Relaxed structures from a DFT study of SiCH3 adsorbed on Si-terminated NbSi2(10-12)

They can include metastable forms and reference structures, such as a clean host or a free molecule. Learned potentials proposed many of the starting structures, and made any amorphous part.

A slab (CH3Nb27Si61), relaxed in rev-vdW-DF2 with the first 45 atoms held:
92
Lattice="14.3393 0 0 -4.658 10.7008 0 0 0 25" pbc="T T F"
Si 10.837 1.617 6
Si 6.56 2.243 6.037
Si -0.275 5.184 6
Si 9.787 5.81 6.037
Si 2.952 8.751 6
Si -1.325 9.377 6.037
Si 13.782 0.504 6.487
Si 2.67 4.071 6.487
Si 5.897 7.638 6.487
Nb 8.364 0.541 6.881
Si 4.105 1.081 6.863
Nb 11.592 4.108 6.881
Si 7.332 4.648 6.863
Nb 0.479 7.674 6.881
Si 10.559 8.215 6.863
Nb 0.284 2.986 7.313
Nb 3.511 6.553 7.313
Nb 6.738 10.12 7.313
Nb 1.702 0.082 7.744
Nb 4.929 3.648 7.744
Nb 8.156 7.215 7.744
Si 9.119 3.031 7.763
Si -1.993 6.598 7.763
Si 1.234 10.165 7.763
Si 12.238 1.901 8.138
Si 1.126 5.468 8.138
Si 4.353 9.035 8.138
Si 6.803 2.023 8.588
Si 2.526 2.649 8.626
Si 10.03 5.59 8.588
Si 5.753 6.216 8.626
Si -1.082 9.157 8.588
Si 8.981 9.783 8.626
Si 9.748 0.911 9.076
Si -1.364 4.478 9.076
Si 1.863 8.045 9.076
Nb 4.331 0.947 9.47
Si 0.071 1.487 9.451
Nb 7.558 4.514 9.47
Si 3.298 5.054 9.451
Nb 10.785 8.081 9.47
Si 6.525 8.621 9.451
Nb 10.589 3.393 9.901
Nb -0.523 6.96 9.901
Nb 2.704 10.526 9.901
Nb 11.995 0.491 10.303
Si 5.106 3.437 10.314
Nb 0.903 4.055 10.347
Si 8.31 6.993 10.319
Nb 4.121 7.623 10.309
Si -2.806 10.564 10.323
Si 8.221 2.304 10.712
Si 11.45 5.873 10.715
Si 0.351 9.431 10.703
Si 2.784 2.443 11.166
Si 12.836 3.077 11.186
Si 1.711 6.636 11.184
Si 9.187 9.571 11.242
Si 4.949 10.197 11.176
Si 5.963 6 11.253
Si 5.706 1.307 11.721
Si 8.934 4.899 11.708
Si -2.179 8.464 11.706
Nb 3.546 4.982 12.027
Nb 6.761 8.515 12.041
Nb 0.331 1.387 12.052
Si 10.467 1.902 12.206
Si -0.674 5.476 12.237
Si 2.578 9.044 12.214
Nb 3.328 0.224 12.409
Nb 6.588 3.766 12.414
Nb 9.797 7.34 12.404
Si 12.293 0.21 12.938
Nb 7.956 0.888 12.866
Nb 11.191 4.45 12.866
Si 4.37 7.387 12.945
Nb 0.074 8.031 12.865
Si 1.208 3.918 12.972
Si 4.198 2.687 13.198
Si 7.412 6.192 13.221
Si -3.709 9.73 13.232
Si 12.78 2.572 13.579
Si 8.917 3.288 13.59
Si 1.779 6.282 13.608
Si -2.203 6.869 13.608
Si 4.924 9.747 13.575
Si 1.03 10.415 13.607
Si 2.054 1.929 14.07
C 1.721 1.855 15.927
H 0.642 1.93 16.127
H 2.087 0.898 16.327
H 2.239 2.674 16.446

A slab (CH3Nb27Si61), relaxed in rev-vdW-DF2 with the first 45 atoms held:
92
Lattice="14.3393 0 0 -4.658 10.7008 0 0 0 25" pbc="T T F"
Si 10.837 1.617 6
Si 6.56 2.243 6.037
Si -0.275 5.184 6
Si 9.787 5.81 6.037
Si 2.952 8.751 6
Si -1.325 9.377 6.037
Si 13.782 0.504 6.487
Si 2.67 4.071 6.487
Si 5.897 7.638 6.487
Nb 8.364 0.541 6.881
Si 4.105 1.081 6.863
Nb 11.592 4.108 6.881
Si 7.332 4.648 6.863
Nb 0.479 7.674 6.881
Si 10.559 8.215 6.863
Nb 0.284 2.986 7.313
Nb 3.511 6.553 7.313
Nb 6.738 10.12 7.313
Nb 1.702 0.082 7.744
Nb 4.929 3.648 7.744
Nb 8.156 7.215 7.744
Si 9.119 3.031 7.763
Si -1.993 6.598 7.763
Si 1.234 10.165 7.763
Si 12.238 1.901 8.138
Si 1.126 5.468 8.138
Si 4.353 9.035 8.138
Si 6.803 2.023 8.588
Si 2.526 2.649 8.626
Si 10.03 5.59 8.588
Si 5.753 6.216 8.626
Si -1.082 9.157 8.588
Si 8.981 9.783 8.626
Si 9.748 0.911 9.076
Si -1.364 4.478 9.076
Si 1.863 8.045 9.076
Nb 4.331 0.947 9.47
Si 0.071 1.487 9.451
Nb 7.558 4.514 9.47
Si 3.298 5.054 9.451
Nb 10.785 8.081 9.47
Si 6.525 8.621 9.451
Nb 10.589 3.393 9.901
Nb -0.523 6.96 9.901
Nb 2.704 10.526 9.901
Si 5.088 3.423 10.318
Nb 0.896 4.066 10.307
Si 8.316 6.992 10.322
Nb 4.117 7.627 10.303
Si -2.793 10.574 10.316
Nb 12.01 0.491 10.36
Si 8.222 2.299 10.712
Si 11.452 5.864 10.713
Si 0.336 9.438 10.706
Si 2.747 2.427 11.237
Si 12.82 3.025 11.24
Si 5.939 5.975 11.237
Si 1.725 6.623 11.154
Si 4.928 10.195 11.174
Si 9.178 9.573 11.286
Si 5.705 1.332 11.711
Si 8.939 4.891 11.717
Si -2.181 8.446 11.699
Nb 0.36 1.41 12.012
Nb 3.524 4.941 12.05
Nb 6.719 8.476 12.007
Si 10.42 1.946 12.219
Si -0.666 5.523 12.178
Si 2.551 9.042 12.196
Nb 3.368 0.193 12.401
Nb 6.583 3.765 12.408
Nb 9.804 7.334 12.412
Nb 7.955 0.884 12.863
Si 1.141 3.954 12.923
Nb 11.209 4.472 12.877
Si 4.361 7.38 12.932
Nb 0.07 8.041 12.861
Si 11.872 0.145 13.039
Si 4.186 2.622 13.218
Si 7.409 6.197 13.196
Si -3.706 9.838 13.253
Si 8.914 3.32 13.631
Si 1.837 6.357 13.572
Si -2.198 6.88 13.622
Si 4.904 9.712 13.587
Si 1.027 10.445 13.608
Si -1.037 3.044 13.688
Si 13.658 0.72 14.365
C 13.765 0.501 16.237
H 8.996 10.141 16.497
H 0.408 0.852 16.587
H 12.978 1.085 16.733

A slab (CH3Nb27Si61), relaxed in rev-vdW-DF2 with the first 45 atoms held:
92
Lattice="14.3393 0 0 -4.658 10.7008 0 0 0 25" pbc="T T F"
Si 10.837 1.617 6
Si 6.56 2.243 6.037
Si -0.275 5.184 6
Si 9.787 5.81 6.037
Si 2.952 8.751 6
Si -1.325 9.377 6.037
Si 13.782 0.504 6.487
Si 2.67 4.071 6.487
Si 5.897 7.638 6.487
Nb 8.364 0.541 6.881
Si 4.105 1.081 6.863
Nb 11.592 4.108 6.881
Si 7.332 4.648 6.863
Nb 0.479 7.674 6.881
Si 10.559 8.215 6.863
Nb 0.284 2.986 7.313
Nb 3.511 6.553 7.313
Nb 6.738 10.12 7.313
Nb 1.702 0.082 7.744
Nb 4.929 3.648 7.744
Nb 8.156 7.215 7.744
Si 9.119 3.031 7.763
Si -1.993 6.598 7.763
Si 1.234 10.165 7.763
Si 12.238 1.901 8.138
Si 1.126 5.468 8.138
Si 4.353 9.035 8.138
Si 6.803 2.023 8.588
Si 2.526 2.649 8.626
Si 10.03 5.59 8.588
Si 5.753 6.216 8.626
Si -1.082 9.157 8.588
Si 8.981 9.783 8.626
Si 9.748 0.911 9.076
Si -1.364 4.478 9.076
Si 1.863 8.045 9.076
Nb 4.331 0.947 9.47
Si 0.071 1.487 9.451
Nb 7.558 4.514 9.47
Si 3.298 5.054 9.451
Nb 10.785 8.081 9.47
Si 6.525 8.621 9.451
Nb 10.589 3.393 9.901
Nb -0.523 6.96 9.901
Nb 2.704 10.526 9.901
Nb 12.006 0.489 10.309
Si 5.079 3.43 10.324
Nb 0.883 4.058 10.303
Si 8.333 7.004 10.314
Nb 4.13 7.622 10.347
Si -2.802 10.56 10.319
Si 8.236 2.297 10.703
Si 11.448 5.87 10.712
Si 0.338 9.44 10.715
Si 2.733 2.438 11.242
Si 12.834 3.063 11.176
Si 6.011 6.009 11.165
Si 1.723 6.644 11.186
Si 4.938 10.203 11.184
Si 9.191 9.567 11.253
Si 5.706 1.33 11.706
Si 8.933 4.874 11.721
Si -2.178 8.466 11.708
Nb 0.307 1.381 12.041
Nb 6.773 8.55 12.027
Nb 3.558 4.954 12.053
Si 10.463 1.911 12.214
Si -0.645 5.469 12.206
Si 2.554 9.043 12.238
Nb 3.343 0.206 12.404
Nb 6.555 3.791 12.409
Nb 9.815 7.333 12.414
Si 12.256 0.253 12.945
Nb 7.959 0.898 12.865
Si 1.18 3.777 12.938
Nb 11.183 4.455 12.866
Nb 0.078 8.017 12.866
Si 4.437 7.485 12.972
Si 4.176 2.597 13.232
Si 7.425 6.254 13.196
Si -3.7 9.76 13.221
Si 12.81 2.613 13.575
Si 8.915 3.281 13.608
Si 1.668 6.138 13.579
Si -2.195 6.855 13.591
Si 5.006 9.849 13.608
Si 1.024 10.436 13.608
Si 5.28 5.495 14.07
C 4.951 5.425 15.928
H 3.891 5.628 16.138
H 5.201 4.424 16.308
H 5.568 6.167 16.456

A slab (CH3Nb27Si61), relaxed in rev-vdW-DF2 with the first 45 atoms held:
92
Lattice="14.3393 0 0 -4.658 10.7008 0 0 0 25" pbc="T T F"
Si 10.837 1.617 6
Si 6.56 2.243 6.037
Si -0.275 5.184 6
Si 9.787 5.81 6.037
Si 2.952 8.751 6
Si -1.325 9.377 6.037
Si 13.782 0.504 6.487
Si 2.67 4.071 6.487
Si 5.897 7.638 6.487
Nb 8.364 0.541 6.881
Si 4.105 1.081 6.863
Nb 11.592 4.108 6.881
Si 7.332 4.648 6.863
Nb 0.479 7.674 6.881
Si 10.559 8.215 6.863
Nb 0.284 2.986 7.313
Nb 3.511 6.553 7.313
Nb 6.738 10.12 7.313
Nb 1.702 0.082 7.744
Nb 4.929 3.648 7.744
Nb 8.156 7.215 7.744
Si 9.119 3.031 7.763
Si -1.993 6.598 7.763
Si 1.234 10.165 7.763
Si 12.238 1.901 8.138
Si 1.126 5.468 8.138
Si 4.353 9.035 8.138
Si 6.803 2.023 8.588
Si 2.526 2.649 8.626
Si 10.03 5.59 8.588
Si 5.753 6.216 8.626
Si -1.082 9.157 8.588
Si 8.981 9.783 8.626
Si 9.748 0.911 9.076
Si -1.364 4.478 9.076
Si 1.863 8.045 9.076
Nb 4.331 0.947 9.47
Si 0.071 1.487 9.451
Nb 7.558 4.514 9.47
Si 3.298 5.054 9.451
Nb 10.785 8.081 9.47
Si 6.525 8.621 9.451
Nb 10.589 3.393 9.901
Nb -0.523 6.96 9.901
Nb 2.704 10.526 9.901
Nb 12.005 0.486 10.303
Si 5.08 3.425 10.324
Nb 0.894 4.062 10.311
Si 8.304 6.998 10.322
Nb 4.117 7.635 10.309
Si -2.794 10.557 10.321
Si 8.218 2.293 10.709
Si 11.448 5.87 10.713
Si 0.332 9.44 10.712
Si 12.849 3.038 11.149
Si 5.944 5.998 11.235
Si 1.722 6.635 11.176
Si 4.947 10.198 11.182
Si 2.725 2.43 11.251
Si 9.177 9.57 11.257
Si 8.945 4.882 11.628
Si 5.711 1.334 11.712
Si -2.181 8.45 11.717
Nb 0.315 1.374 12.045
Nb 3.535 4.953 12.039
Nb 6.761 8.516 12.03
Si 10.486 1.902 12.227
Si -0.655 5.46 12.197
Si 2.569 9.039 12.216
Nb 3.362 0.201 12.405
Nb 6.586 3.791 12.409
Nb 9.806 7.318 12.432
Si 12.282 0.217 12.949
Nb 7.966 0.889 12.873
Si 1.152 3.817 12.945
Nb 11.197 4.461 12.86
Si 4.357 7.371 12.949
Nb 0.081 8.023 12.868
Si 4.189 2.642 13.207
Si 7.493 6.26 13.218
Si -3.676 9.768 13.208
Si 12.865 2.646 13.555
Si 8.88 3.299 13.566
Si 1.713 6.188 13.578
Si -2.161 6.857 13.642
Si 4.92 9.736 13.582
Si 1.04 10.434 13.611
Si 9.448 5.579 14.522
C 9.479 5.839 16.391
H 9.581 6.911 16.614
H 10.323 5.298 16.841
H 8.543 5.474 16.84
